Relaxed structures from a DFT study of an adlayer of CN on Rh(211)

They can include metastable forms and reference structures, such as a clean host or a free molecule. Learned potentials proposed many of the starting structures, and made any amorphous part.

A slab (CNRh72), relaxed in rev-vdW-DF2 with the first 36 atoms held:
74
Lattice="10.4379 0 0 -2.0876 10.227 0 0 0 25" pbc="T T F"
Rh 9.394 0.852 6
Rh 7.307 2.557 6
Rh 5.219 4.261 6
Rh 3.131 5.966 6
Rh 1.044 7.67 6
Rh -1.044 9.375 6
Rh 3.479 0 6.778
Rh 1.392 1.704 6.778
Rh -0.696 3.409 6.778
Rh 7.654 5.114 6.778
Rh 5.567 6.818 6.778
Rh 3.479 8.523 6.778
Rh 5.915 0.852 7.556
Rh 3.827 2.557 7.556
Rh 1.74 4.261 7.556
Rh -0.348 5.966 7.556
Rh 8.002 7.67 7.556
Rh 5.915 9.375 7.556
Rh 0 0 8.334
Rh 8.35 1.704 8.334
Rh 6.263 3.409 8.334
Rh 4.175 5.114 8.334
Rh 2.088 6.818 8.334
Rh 0 8.523 8.334
Rh 2.436 0.852 9.112
Rh 0.348 2.557 9.112
Rh 8.698 4.261 9.112
Rh 6.611 5.966 9.112
Rh 4.523 7.67 9.112
Rh 2.436 9.375 9.112
Rh 6.959 0 9.89
Rh 4.871 1.704 9.89
Rh 2.783 3.409 9.89
Rh 0.696 5.114 9.89
Rh -1.392 6.818 9.89
Rh 6.959 8.523 9.89
Rh 7.3 2.549 10.646
Rh 3.127 5.939 10.632
Rh 1.036 7.66 10.631
Rh -1.069 9.365 10.632
Rh 9.376 0.842 10.653
Rh 5.213 4.242 10.653
Rh 1.367 1.682 11.399
Rh 9.723 3.389 11.4
Rh 7.639 5.091 11.4
Rh 5.55 6.79 11.399
Rh 3.46 8.502 11.41
Rh 1.376 10.204 11.41
Rh 5.902 0.836 12.186
Rh 3.833 2.553 12.179
Rh 1.73 4.267 12.19
Rh -0.355 5.957 12.172
Rh 8.01 7.662 12.19
Rh 5.91 9.379 12.179
Rh 8.35 1.707 13.046
Rh 6.265 3.409 13.046
Rh 4.175 5.103 13.019
Rh 2.14 6.795 12.997
Rh -0.033 8.569 12.997
Rh 8.34 10.225 13.019
Rh 2.415 0.887 13.708
Rh 0.338 2.557 13.693
Rh 8.684 4.244 13.696
Rh 6.613 5.956 13.693
Rh 4.562 7.657 13.708
Rh 2.393 9.323 13.863
Rh 4.828 1.657 14.414
Rh 2.747 3.375 14.42
Rh 6.932 8.48 14.42
Rh 4.834 10.175 14.414
Rh 0.716 5.103 14.486
Rh 9.032 6.835 14.486
C 1.151 7.802 14.501
N 0.493 6.995 15.271

A slab (CNRh72), relaxed in rev-vdW-DF2 with the first 36 atoms held:
74
Lattice="10.4379 0 0 -2.0876 10.227 0 0 0 25" pbc="T T F"
Rh 9.394 0.852 6
Rh 7.307 2.557 6
Rh 5.219 4.261 6
Rh 3.131 5.966 6
Rh 1.044 7.67 6
Rh -1.044 9.375 6
Rh 3.479 0 6.778
Rh 1.392 1.704 6.778
Rh -0.696 3.409 6.778
Rh 7.654 5.114 6.778
Rh 5.567 6.818 6.778
Rh 3.479 8.523 6.778
Rh 5.915 0.852 7.556
Rh 3.827 2.557 7.556
Rh 1.74 4.261 7.556
Rh -0.348 5.966 7.556
Rh 8.002 7.67 7.556
Rh 5.915 9.375 7.556
Rh 0 0 8.334
Rh 8.35 1.704 8.334
Rh 6.263 3.409 8.334
Rh 4.175 5.114 8.334
Rh 2.088 6.818 8.334
Rh 0 8.523 8.334
Rh 2.436 0.852 9.112
Rh 0.348 2.557 9.112
Rh 8.698 4.261 9.112
Rh 6.611 5.966 9.112
Rh 4.523 7.67 9.112
Rh 2.436 9.375 9.112
Rh 6.959 0 9.89
Rh 4.871 1.704 9.89
Rh 2.783 3.409 9.89
Rh 0.696 5.114 9.89
Rh -1.392 6.818 9.89
Rh 6.959 8.523 9.89
Rh 9.378 0.839 10.649
Rh 7.298 2.546 10.649
Rh 5.209 4.243 10.649
Rh 1.034 7.659 10.637
Rh 3.116 5.951 10.665
Rh -1.055 9.357 10.664
Rh 1.366 1.683 11.393
Rh 9.72 3.385 11.4
Rh 7.636 5.087 11.4
Rh 5.551 6.789 11.393
Rh 3.464 8.503 11.393
Rh 1.376 10.208 11.393
Rh 5.889 0.821 12.199
Rh 3.823 2.557 12.177
Rh 1.728 4.257 12.189
Rh -0.356 5.956 12.169
Rh 8 7.657 12.189
Rh 5.916 9.371 12.177
Rh 8.347 1.701 13.033
Rh 6.26 3.405 13.033
Rh 4.168 5.101 13.025
Rh 2.14 6.799 13.02
Rh -0.029 8.57 13.02
Rh 8.339 10.217 13.025
Rh 2.415 0.892 13.7
Rh 0.328 2.522 13.683
Rh 8.674 4.231 13.704
Rh 6.581 5.939 13.683
Rh 4.566 7.658 13.7
Rh 2.46 9.404 13.79
Rh 4.839 1.699 14.418
Rh 2.743 3.374 14.426
Rh 6.933 8.476 14.426
Rh 4.872 10.195 14.418
Rh 0.675 5.062 14.478
Rh 9.001 6.787 14.478
N 1.252 7.926 14.617
C 0.479 6.979 14.998

A slab (C3N3Rh72), relaxed in rev-vdW-DF2 with the first 36 atoms held:
78
Lattice="10.4379 0 0 -2.0876 10.227 0 0 0 25" pbc="T T F"
Rh 9.394 0.852 6
Rh 7.307 2.557 6
Rh 5.219 4.261 6
Rh 3.131 5.966 6
Rh 1.044 7.67 6
Rh -1.044 9.375 6
Rh 3.479 0 6.778
Rh 1.392 1.704 6.778
Rh -0.696 3.409 6.778
Rh 7.654 5.114 6.778
Rh 5.567 6.818 6.778
Rh 3.479 8.523 6.778
Rh 5.915 0.852 7.556
Rh 3.827 2.557 7.556
Rh 1.74 4.261 7.556
Rh -0.348 5.966 7.556
Rh 8.002 7.67 7.556
Rh 5.915 9.375 7.556
Rh 0 0 8.334
Rh 8.35 1.704 8.334
Rh 6.263 3.409 8.334
Rh 4.175 5.114 8.334
Rh 2.088 6.818 8.334
Rh 0 8.523 8.334
Rh 2.436 0.852 9.112
Rh 0.348 2.557 9.112
Rh 8.698 4.261 9.112
Rh 6.611 5.966 9.112
Rh 4.523 7.67 9.112
Rh 2.436 9.375 9.112
Rh 6.959 0 9.89
Rh 4.871 1.704 9.89
Rh 2.783 3.409 9.89
Rh 0.696 5.114 9.89
Rh -1.392 6.818 9.89
Rh 6.959 8.523 9.89
Rh 9.38 0.835 10.612
Rh 7.298 2.546 10.624
Rh 5.205 4.244 10.612
Rh 3.123 5.955 10.624
Rh 1.03 7.653 10.612
Rh -1.052 9.364 10.624
Rh 1.379 1.684 11.418
Rh 9.724 3.393 11.418
Rh 7.642 5.093 11.418
Rh 5.549 6.802 11.418
Rh 3.467 8.502 11.418
Rh 1.374 10.211 11.418
Rh 5.909 0.845 12.169
Rh 3.811 2.537 12.219
Rh 1.734 4.254 12.169
Rh -0.364 5.946 12.219
Rh 7.997 7.663 12.169
Rh 5.899 9.355 12.219
Rh 10.414 0.032 12.981
Rh 8.387 1.688 12.982
Rh 6.239 3.442 12.982
Rh 4.212 5.097 12.981
Rh 2.064 6.851 12.982
Rh 0.037 8.506 12.981
Rh 0.362 2.573 13.72
Rh 6.624 5.982 13.72
Rh 2.449 9.391 13.72
Rh 2.396 0.804 13.872
Rh 8.659 4.213 13.871
Rh 4.483 7.622 13.871
Rh 4.859 1.704 14.491
C 7.421 2.697 14.52
Rh 2.785 3.397 14.49
Rh 0.684 5.112 14.49
C 3.247 6.107 14.521
Rh -1.39 6.806 14.49
Rh 6.946 8.522 14.49
C -0.929 9.516 14.521
Rh 4.873 10.215 14.491
N 6.764 1.892 15.282
N 2.59 5.302 15.283
N -1.586 8.711 15.283

A slab (C3N3Rh72), relaxed in rev-vdW-DF2 with the first 36 atoms held:
78
Lattice="10.4379 0 0 -2.0876 10.227 0 0 0 25" pbc="T T F"
Rh 9.394 0.852 6
Rh 7.307 2.557 6
Rh 5.219 4.261 6
Rh 3.131 5.966 6
Rh 1.044 7.67 6
Rh -1.044 9.375 6
Rh 3.479 0 6.778
Rh 1.392 1.704 6.778
Rh -0.696 3.409 6.778
Rh 7.654 5.114 6.778
Rh 5.567 6.818 6.778
Rh 3.479 8.523 6.778
Rh 5.915 0.852 7.556
Rh 3.827 2.557 7.556
Rh 1.74 4.261 7.556
Rh -0.348 5.966 7.556
Rh 8.002 7.67 7.556
Rh 5.915 9.375 7.556
Rh 0 0 8.334
Rh 8.35 1.704 8.334
Rh 6.263 3.409 8.334
Rh 4.175 5.114 8.334
Rh 2.088 6.818 8.334
Rh 0 8.523 8.334
Rh 2.436 0.852 9.112
Rh 0.348 2.557 9.112
Rh 8.698 4.261 9.112
Rh 6.611 5.966 9.112
Rh 4.523 7.67 9.112
Rh 2.436 9.375 9.112
Rh 6.959 0 9.89
Rh 4.871 1.704 9.89
Rh 2.783 3.409 9.89
Rh 0.696 5.114 9.89
Rh -1.392 6.818 9.89
Rh 6.959 8.523 9.89
Rh 9.39 0.823 10.617
Rh 7.306 2.546 10.611
Rh 5.208 4.248 10.614
Rh 3.106 5.945 10.609
Rh 1.039 7.673 10.617
Rh -1.057 9.37 10.619
Rh 1.374 1.681 11.413
Rh 9.727 3.39 11.416
Rh 7.64 5.096 11.432
Rh 5.551 6.797 11.417
Rh 3.46 8.507 11.419
Rh 1.382 10.215 11.419
Rh 5.884 0.833 12.199
Rh 3.835 2.537 12.183
Rh 1.728 4.266 12.196
Rh -0.375 5.949 12.176
Rh 8.005 7.645 12.2
Rh 5.916 9.379 12.184
Rh 4.139 5.139 12.943
Rh 8.399 1.669 12.957
Rh 6.276 3.425 13.009
Rh 2.125 6.811 12.984
Rh -0.025 8.569 12.995
Rh -2.084 10.216 13.003
Rh 2.431 0.881 13.713
Rh 0.4 2.557 13.712
Rh 4.545 7.716 13.723
Rh 8.703 4.186 13.873
Rh 6.551 5.963 13.883
Rh 2.382 9.335 13.866
Rh 6.936 8.499 14.421
C 7.544 2.639 14.523
Rh 2.771 3.434 14.481
C 5.262 4.515 14.534
Rh 0.704 5.104 14.491
Rh 9.024 6.804 14.48
C 1.145 7.814 14.511
Rh 4.883 10.206 14.474
Rh 4.915 1.757 14.602
N 6.903 1.841 15.306
N 4.609 3.726 15.314
N 0.489 7.006 15.274

A slab (C3N3Rh72), relaxed in rev-vdW-DF2 with the first 36 atoms held:
78
Lattice="10.4379 0 0 -2.0876 10.227 0 0 0 25" pbc="T T F"
Rh 9.394 0.852 6
Rh 7.307 2.557 6
Rh 5.219 4.261 6
Rh 3.131 5.966 6
Rh 1.044 7.67 6
Rh -1.044 9.375 6
Rh 3.479 0 6.778
Rh 1.392 1.704 6.778
Rh -0.696 3.409 6.778
Rh 7.654 5.114 6.778
Rh 5.567 6.818 6.778
Rh 3.479 8.523 6.778
Rh 5.915 0.852 7.556
Rh 3.827 2.557 7.556
Rh 1.74 4.261 7.556
Rh -0.348 5.966 7.556
Rh 8.002 7.67 7.556
Rh 5.915 9.375 7.556
Rh 0 0 8.334
Rh 8.35 1.704 8.334
Rh 6.263 3.409 8.334
Rh 4.175 5.114 8.334
Rh 2.088 6.818 8.334
Rh 0 8.523 8.334
Rh 2.436 0.852 9.112
Rh 0.348 2.557 9.112
Rh 8.698 4.261 9.112
Rh 6.611 5.966 9.112
Rh 4.523 7.67 9.112
Rh 2.436 9.375 9.112
Rh 6.959 0 9.89
Rh 4.871 1.704 9.89
Rh 2.783 3.409 9.89
Rh 0.696 5.114 9.89
Rh -1.392 6.818 9.89
Rh 6.959 8.523 9.89
Rh 9.383 0.84 10.629
Rh 7.31 2.533 10.638
Rh 5.212 4.247 10.622
Rh 3.117 5.948 10.611
Rh 1.032 7.66 10.622
Rh -1.068 9.374 10.638
Rh 1.379 1.691 11.402
Rh 9.731 3.394 11.402
Rh 7.633 5.099 11.417
Rh 5.552 6.794 11.419
Rh 3.459 8.503 11.419
Rh 1.381 10.203 11.416
Rh 5.889 0.835 12.216
Rh 3.826 2.545 12.169
Rh 1.714 4.23 12.232
Rh -0.359 5.962 12.169
Rh 7.991 7.641 12.216
Rh 5.907 9.365 12.165
Rh 8.327 1.74 12.997
Rh 6.298 3.381 12.984
Rh 4.15 5.139 12.975
Rh 2.119 6.799 12.974
Rh -0.034 8.552 12.985
Rh -2.049 10.21 12.996
Rh 2.455 0.868 13.712
Rh 8.71 4.284 13.711
Rh 4.524 7.671 13.732
Rh 0.376 2.591 13.795
Rh 6.565 5.895 13.857
Rh 2.375 9.316 13.856
Rh 4.872 1.688 14.493
Rh 2.791 3.43 14.496
C 5.342 4.392 14.52
Rh 0.716 5.125 14.496
Rh 9.031 6.816 14.494
C 1.147 7.817 14.52
Rh 6.925 8.477 14.475
Rh 4.834 10.185 14.475
N 9.62 1.131 14.65
C 8.849 0.184 14.997
N 4.688 3.593 15.293
N 0.496 7.016 15.292

A slab (C3N3Rh72), relaxed in rev-vdW-DF2 with the first 36 atoms held:
78
Lattice="10.4379 0 0 -2.0876 10.227 0 0 0 25" pbc="T T F"
Rh 9.394 0.852 6
Rh 7.307 2.557 6
Rh 5.219 4.261 6
Rh 3.131 5.966 6
Rh 1.044 7.67 6
Rh -1.044 9.375 6
Rh 3.479 0 6.778
Rh 1.392 1.704 6.778
Rh -0.696 3.409 6.778
Rh 7.654 5.114 6.778
Rh 5.567 6.818 6.778
Rh 3.479 8.523 6.778
Rh 5.915 0.852 7.556
Rh 3.827 2.557 7.556
Rh 1.74 4.261 7.556
Rh -0.348 5.966 7.556
Rh 8.002 7.67 7.556
Rh 5.915 9.375 7.556
Rh 0 0 8.334
Rh 8.35 1.704 8.334
Rh 6.263 3.409 8.334
Rh 4.175 5.114 8.334
Rh 2.088 6.818 8.334
Rh 0 8.523 8.334
Rh 2.436 0.852 9.112
Rh 0.348 2.557 9.112
Rh 8.698 4.261 9.112
Rh 6.611 5.966 9.112
Rh 4.523 7.67 9.112
Rh 2.436 9.375 9.112
Rh 6.959 0 9.89
Rh 4.871 1.704 9.89
Rh 2.783 3.409 9.89
Rh 0.696 5.114 9.89
Rh -1.392 6.818 9.89
Rh 6.959 8.523 9.89
Rh 9.369 0.825 10.616
Rh 7.293 2.551 10.626
Rh 5.197 4.255 10.63
Rh 3.117 5.944 10.645
Rh 1.049 7.645 10.638
Rh -1.049 9.362 10.622
Rh 1.376 1.682 11.418
Rh 9.723 3.39 11.417
Rh 7.64 5.092 11.418
Rh 5.544 6.795 11.411
Rh 3.458 8.497 11.408
Rh 1.373 10.21 11.417
Rh 5.909 0.853 12.166
Rh 3.82 2.527 12.2
Rh 1.73 4.253 12.162
Rh -0.383 5.956 12.2
Rh 7.997 7.664 12.166
Rh 5.912 9.377 12.2
Rh 10.417 0.032 12.973
Rh 8.383 1.703 12.977
Rh 6.229 3.453 12.985
Rh 0.034 8.492 12.979
Rh 4.201 5.146 13.101
Rh 2.091 6.874 13.06
Rh 0.362 2.558 13.731
Rh 6.608 6.004 13.718
Rh 4.57 7.736 13.713
Rh 2.467 9.395 13.716
Rh 2.39 0.773 13.862
Rh 8.654 4.222 13.874
Rh 0.61 5.052 14.448
Rh 6.986 0.027 14.491
Rh 4.864 1.698 14.484
C 7.417 2.72 14.522
Rh 2.769 3.318 14.463
Rh 9.027 6.811 14.483
Rh 6.965 8.56 14.493
C -0.92 9.499 14.517
C 2.991 5.279 14.712
N 2.247 6.212 15.131
N 6.762 1.922 15.294
N -1.573 8.711 15.299

A slab (C4N4Rh72), relaxed in rev-vdW-DF2 with the first 36 atoms held:
80
Lattice="10.4379 0 0 -2.0876 10.227 0 0 0 25" pbc="T T F"
Rh 9.394 0.852 6
Rh 7.307 2.557 6
Rh 5.219 4.261 6
Rh 3.131 5.966 6
Rh 1.044 7.67 6
Rh -1.044 9.375 6
Rh 3.479 0 6.778
Rh 1.392 1.704 6.778
Rh -0.696 3.409 6.778
Rh 7.654 5.114 6.778
Rh 5.567 6.818 6.778
Rh 3.479 8.523 6.778
Rh 5.915 0.852 7.556
Rh 3.827 2.557 7.556
Rh 1.74 4.261 7.556
Rh -0.348 5.966 7.556
Rh 8.002 7.67 7.556
Rh 5.915 9.375 7.556
Rh 0 0 8.334
Rh 8.35 1.704 8.334
Rh 6.263 3.409 8.334
Rh 4.175 5.114 8.334
Rh 2.088 6.818 8.334
Rh 0 8.523 8.334
Rh 2.436 0.852 9.112
Rh 0.348 2.557 9.112
Rh 8.698 4.261 9.112
Rh 6.611 5.966 9.112
Rh 4.523 7.67 9.112
Rh 2.436 9.375 9.112
Rh 6.959 0 9.89
Rh 4.871 1.704 9.89
Rh 2.783 3.409 9.89
Rh 0.696 5.114 9.89
Rh -1.392 6.818 9.89
Rh 6.959 8.523 9.89
Rh 9.38 0.84 10.61
Rh 7.3 2.549 10.622
Rh 5.208 4.245 10.61
Rh 3.123 5.954 10.625
Rh 1.032 7.656 10.614
Rh -1.054 9.366 10.625
Rh 1.378 1.695 11.41
Rh 9.718 3.4 11.43
Rh 7.646 5.09 11.427
Rh 5.557 6.803 11.409
Rh 3.468 8.504 11.415
Rh 1.375 10.213 11.414
Rh 5.908 0.845 12.171
Rh 3.811 2.538 12.21
Rh 1.723 4.269 12.203
Rh -0.354 5.96 12.207
Rh 8.012 7.656 12.194
Rh 5.899 9.356 12.211
Rh 10.41 0.039 12.965
Rh 8.384 1.69 12.985
Rh 6.238 3.439 12.984
Rh 4.218 5.095 12.963
Rh 2.065 6.85 12.989
Rh 0.035 8.507 12.988
Rh 0.377 2.555 13.715
Rh 6.596 5.994 13.712
Rh 2.446 9.388 13.717
Rh 2.403 0.812 13.853
Rh 4.488 7.632 13.854
Rh 8.621 4.175 13.98
Rh 4.847 1.702 14.492
C 7.383 2.646 14.521
Rh 2.81 3.392 14.489
C 3.284 6.123 14.52
Rh 9.028 6.864 14.548
Rh 6.937 8.54 14.489
C -0.92 9.552 14.513
Rh 4.871 10.203 14.491
Rh 0.754 5.111 14.551
N 6.734 1.857 15.306
N 2.701 5.29 15.302
N -1.612 8.795 15.288
C 9.298 4.984 15.627
N -0.539 5.397 16.595

A slab (C4N4Rh72), relaxed in rev-vdW-DF2 with the first 36 atoms held:
80
Lattice="10.4379 0 0 -2.0876 10.227 0 0 0 25" pbc="T T F"
Rh 9.394 0.852 6
Rh 7.307 2.557 6
Rh 5.219 4.261 6
Rh 3.131 5.966 6
Rh 1.044 7.67 6
Rh -1.044 9.375 6
Rh 3.479 0 6.778
Rh 1.392 1.704 6.778
Rh -0.696 3.409 6.778
Rh 7.654 5.114 6.778
Rh 5.567 6.818 6.778
Rh 3.479 8.523 6.778
Rh 5.915 0.852 7.556
Rh 3.827 2.557 7.556
Rh 1.74 4.261 7.556
Rh -0.348 5.966 7.556
Rh 8.002 7.67 7.556
Rh 5.915 9.375 7.556
Rh 0 0 8.334
Rh 8.35 1.704 8.334
Rh 6.263 3.409 8.334
Rh 4.175 5.114 8.334
Rh 2.088 6.818 8.334
Rh 0 8.523 8.334
Rh 2.436 0.852 9.112
Rh 0.348 2.557 9.112
Rh 8.698 4.261 9.112
Rh 6.611 5.966 9.112
Rh 4.523 7.67 9.112
Rh 2.436 9.375 9.112
Rh 6.959 0 9.89
Rh 4.871 1.704 9.89
Rh 2.783 3.409 9.89
Rh 0.696 5.114 9.89
Rh -1.392 6.818 9.89
Rh 6.959 8.523 9.89
Rh 9.39 0.85 10.607
Rh 7.285 2.531 10.599
Rh 5.218 4.257 10.607
Rh 3.127 5.964 10.607
Rh 1.023 7.644 10.599
Rh -1.045 9.37 10.607
Rh 1.382 1.692 11.436
Rh 9.729 3.39 11.423
Rh 7.638 5.097 11.423
Rh 5.557 6.806 11.436
Rh 3.466 8.503 11.423
Rh 1.375 10.21 11.423
Rh 5.914 0.851 12.189
Rh 3.79 2.545 12.196
Rh 1.736 4.223 12.196
Rh -0.349 5.965 12.189
Rh 7.966 7.659 12.196
Rh 5.911 9.337 12.196
Rh 8.322 1.734 12.947
Rh 6.297 3.387 12.947
Rh 2.059 6.847 12.947
Rh 0.034 8.5 12.947
Rh 0.015 0.019 13.01
Rh 4.19 5.133 13.011
Rh 8.738 4.309 13.726
Rh 2.475 9.423 13.726
Rh 2.435 0.795 13.882
Rh 0.293 2.545 13.882
Rh 6.611 5.909 13.882
Rh 4.468 7.659 13.882
Rh 6.943 0.013 14.482
C 9.441 1.106 14.534
Rh 4.886 1.692 14.482
C 5.459 4.357 14.534
Rh 0.681 5.127 14.482
C 3.177 6.218 14.532
Rh -1.376 6.806 14.482
C -0.803 9.47 14.534
Rh 2.821 3.455 14.6
Rh 6.996 8.569 14.6
N 8.783 0.317 15.309
N 4.817 3.555 15.31
N 2.52 5.429 15.309
N -1.445 8.669 15.31

A slab (C4N4Rh72), relaxed in rev-vdW-DF2 with the first 36 atoms held:
80
Lattice="10.4379 0 0 -2.0876 10.227 0 0 0 25" pbc="T T F"
Rh 9.394 0.852 6
Rh 7.307 2.557 6
Rh 5.219 4.261 6
Rh 3.131 5.966 6
Rh 1.044 7.67 6
Rh -1.044 9.375 6
Rh 3.479 0 6.778
Rh 1.392 1.704 6.778
Rh -0.696 3.409 6.778
Rh 7.654 5.114 6.778
Rh 5.567 6.818 6.778
Rh 3.479 8.523 6.778
Rh 5.915 0.852 7.556
Rh 3.827 2.557 7.556
Rh 1.74 4.261 7.556
Rh -0.348 5.966 7.556
Rh 8.002 7.67 7.556
Rh 5.915 9.375 7.556
Rh 0 0 8.334
Rh 8.35 1.704 8.334
Rh 6.263 3.409 8.334
Rh 4.175 5.114 8.334
Rh 2.088 6.818 8.334
Rh 0 8.523 8.334
Rh 2.436 0.852 9.112
Rh 0.348 2.557 9.112
Rh 8.698 4.261 9.112
Rh 6.611 5.966 9.112
Rh 4.523 7.67 9.112
Rh 2.436 9.375 9.112
Rh 6.959 0 9.89
Rh 4.871 1.704 9.89
Rh 2.783 3.409 9.89
Rh 0.696 5.114 9.89
Rh -1.392 6.818 9.89
Rh 6.959 8.523 9.89
Rh 9.386 0.84 10.625
Rh 7.295 2.543 10.614
Rh 5.209 4.251 10.625
Rh 3.118 5.952 10.61
Rh 1.037 7.662 10.622
Rh -1.054 9.359 10.61
Rh 1.384 1.69 11.409
Rh 9.731 3.39 11.414
Rh 7.638 5.099 11.414
Rh 5.554 6.808 11.409
Rh 3.457 8.511 11.429
Rh 1.385 10.202 11.429
Rh 5.91 0.846 12.206
Rh 3.839 2.542 12.2
Rh 1.724 4.242 12.211
Rh -0.354 5.958 12.171
Rh 7.987 7.651 12.211
Rh 5.898 9.383 12.2
Rh 8.329 1.737 12.988
Rh 6.299 3.394 12.988
Rh 4.148 5.152 12.964
Rh 2.121 6.801 12.984
Rh -0.023 8.552 12.984
Rh -2.044 10.208 12.964
Rh 2.424 0.88 13.714
Rh 8.709 4.275 13.716
Rh 4.553 7.664 13.714
Rh 0.315 2.518 13.854
Rh 6.579 5.925 13.854
Rh 2.361 9.284 13.983
C 9.544 1.009 14.516
Rh 4.856 1.756 14.547
Rh 2.762 3.429 14.489
C 5.343 4.44 14.517
Rh 0.697 5.089 14.492
Rh 9.022 6.814 14.492
C 1.117 7.76 14.52
Rh 6.982 8.505 14.489
Rh 4.924 10.223 14.547
N 8.951 0.179 15.295
N 4.648 3.692 15.295
N 0.471 6.969 15.307
C 3.026 10.098 15.627
N 5.576 0.443 16.59

A slab (C4N4Rh72), relaxed in rev-vdW-DF2 with the first 36 atoms held:
80
Lattice="10.4379 0 0 -2.0876 10.227 0 0 0 25" pbc="T T F"
Rh 9.394 0.852 6
Rh 7.307 2.557 6
Rh 5.219 4.261 6
Rh 3.131 5.966 6
Rh 1.044 7.67 6
Rh -1.044 9.375 6
Rh 3.479 0 6.778
Rh 1.392 1.704 6.778
Rh -0.696 3.409 6.778
Rh 7.654 5.114 6.778
Rh 5.567 6.818 6.778
Rh 3.479 8.523 6.778
Rh 5.915 0.852 7.556
Rh 3.827 2.557 7.556
Rh 1.74 4.261 7.556
Rh -0.348 5.966 7.556
Rh 8.002 7.67 7.556
Rh 5.915 9.375 7.556
Rh 0 0 8.334
Rh 8.35 1.704 8.334
Rh 6.263 3.409 8.334
Rh 4.175 5.114 8.334
Rh 2.088 6.818 8.334
Rh 0 8.523 8.334
Rh 2.436 0.852 9.112
Rh 0.348 2.557 9.112
Rh 8.698 4.261 9.112
Rh 6.611 5.966 9.112
Rh 4.523 7.67 9.112
Rh 2.436 9.375 9.112
Rh 6.959 0 9.89
Rh 4.871 1.704 9.89
Rh 2.783 3.409 9.89
Rh 0.696 5.114 9.89
Rh -1.392 6.818 9.89
Rh 6.959 8.523 9.89
Rh 9.376 0.842 10.602
Rh 7.308 2.558 10.612
Rh 5.212 4.242 10.602
Rh 3.125 5.946 10.606
Rh 1.036 7.66 10.611
Rh -1.062 9.365 10.606
Rh 1.379 1.688 11.424
Rh 9.73 3.398 11.422
Rh 7.646 5.1 11.422
Rh 5.554 6.802 11.424
Rh 3.466 8.503 11.432
Rh 1.375 10.21 11.432
Rh 5.898 0.832 12.172
Rh 3.828 2.526 12.209
Rh 1.73 4.258 12.178
Rh -0.378 5.929 12.224
Rh 8.001 7.66 12.178
Rh 5.884 9.369 12.209
Rh 10.394 0.038 12.945
Rh 4.221 5.078 12.945
Rh 8.389 1.703 12.985
Rh 6.253 3.447 12.985
Rh 2.111 6.809 12.983
Rh -0.014 8.544 12.983
Rh 0.36 2.613 13.723
Rh 6.663 5.988 13.723
Rh 2.369 0.853 13.885
Rh 8.659 4.214 13.875
Rh 4.537 7.605 13.885
Rh 2.409 9.342 13.886
Rh 4.853 1.689 14.487
C 7.421 2.696 14.523
Rh 2.805 3.384 14.479
C 3.407 6.04 14.536
C 1.191 7.85 14.511
Rh 6.93 8.539 14.479
C -1.026 9.66 14.536
Rh 4.859 10.206 14.487
Rh 0.766 5.151 14.613
Rh -1.369 6.894 14.613
N 6.759 1.886 15.274
N 2.764 5.239 15.31
N 0.555 7.071 15.322
N -1.682 8.869 15.31

A slab (C6N6Rh72), relaxed in rev-vdW-DF2 with the first 36 atoms held:
84
Lattice="10.4379 0 0 -2.0876 10.227 0 0 0 25" pbc="T T F"
Rh 9.394 0.852 6
Rh 7.307 2.557 6
Rh 5.219 4.261 6
Rh 3.131 5.966 6
Rh 1.044 7.67 6
Rh -1.044 9.375 6
Rh 3.479 0 6.778
Rh 1.392 1.704 6.778
Rh -0.696 3.409 6.778
Rh 7.654 5.114 6.778
Rh 5.567 6.818 6.778
Rh 3.479 8.523 6.778
Rh 5.915 0.852 7.556
Rh 3.827 2.557 7.556
Rh 1.74 4.261 7.556
Rh -0.348 5.966 7.556
Rh 8.002 7.67 7.556
Rh 5.915 9.375 7.556
Rh 0 0 8.334
Rh 8.35 1.704 8.334
Rh 6.263 3.409 8.334
Rh 4.175 5.114 8.334
Rh 2.088 6.818 8.334
Rh 0 8.523 8.334
Rh 2.436 0.852 9.112
Rh 0.348 2.557 9.112
Rh 8.698 4.261 9.112
Rh 6.611 5.966 9.112
Rh 4.523 7.67 9.112
Rh 2.436 9.375 9.112
Rh 6.959 0 9.89
Rh 4.871 1.704 9.89
Rh 2.783 3.409 9.89
Rh 0.696 5.114 9.89
Rh -1.392 6.818 9.89
Rh 6.959 8.523 9.89
Rh 9.386 0.843 10.624
Rh 7.297 2.546 10.61
Rh 5.211 4.252 10.624
Rh 3.122 5.954 10.61
Rh 1.036 7.661 10.624
Rh -1.053 9.364 10.61
Rh 1.381 1.697 11.418
Rh 9.736 3.397 11.418
Rh 7.644 5.106 11.418
Rh 5.561 6.806 11.418
Rh 3.469 8.515 11.418
Rh 1.386 10.215 11.418
Rh 5.91 0.847 12.192
Rh 3.83 2.561 12.239
Rh 1.735 4.256 12.192
Rh -0.345 5.97 12.239
Rh 7.998 7.665 12.192
Rh 5.918 9.379 12.239
Rh 8.327 1.744 12.973
Rh 6.306 3.394 12.973
Rh 4.151 5.153 12.973
Rh 2.131 6.803 12.973
Rh -0.024 8.562 12.973
Rh -2.044 10.212 12.973
Rh 2.439 0.856 13.703
Rh 8.701 4.265 13.703
Rh 4.527 7.674 13.703
Rh 0.289 2.485 13.952
Rh 6.552 5.894 13.952
Rh 2.377 9.303 13.951
Rh 6.99 0.015 14.547
C 9.501 0.983 14.507
Rh 4.879 1.738 14.547
Rh 2.815 3.424 14.547
C 5.326 4.392 14.507
Rh 0.704 5.147 14.547
Rh -1.36 6.832 14.547
C 1.151 7.801 14.506
Rh 6.967 8.557 14.547
N 8.888 0.233 15.345
N 4.714 3.642 15.345
N 0.538 7.051 15.344
C 0.919 3.256 15.625
C 7.181 6.665 15.625
C 3.006 10.074 15.625
N 5.57 0.427 16.577
N 1.397 3.835 16.576
N 7.651 7.251 16.576
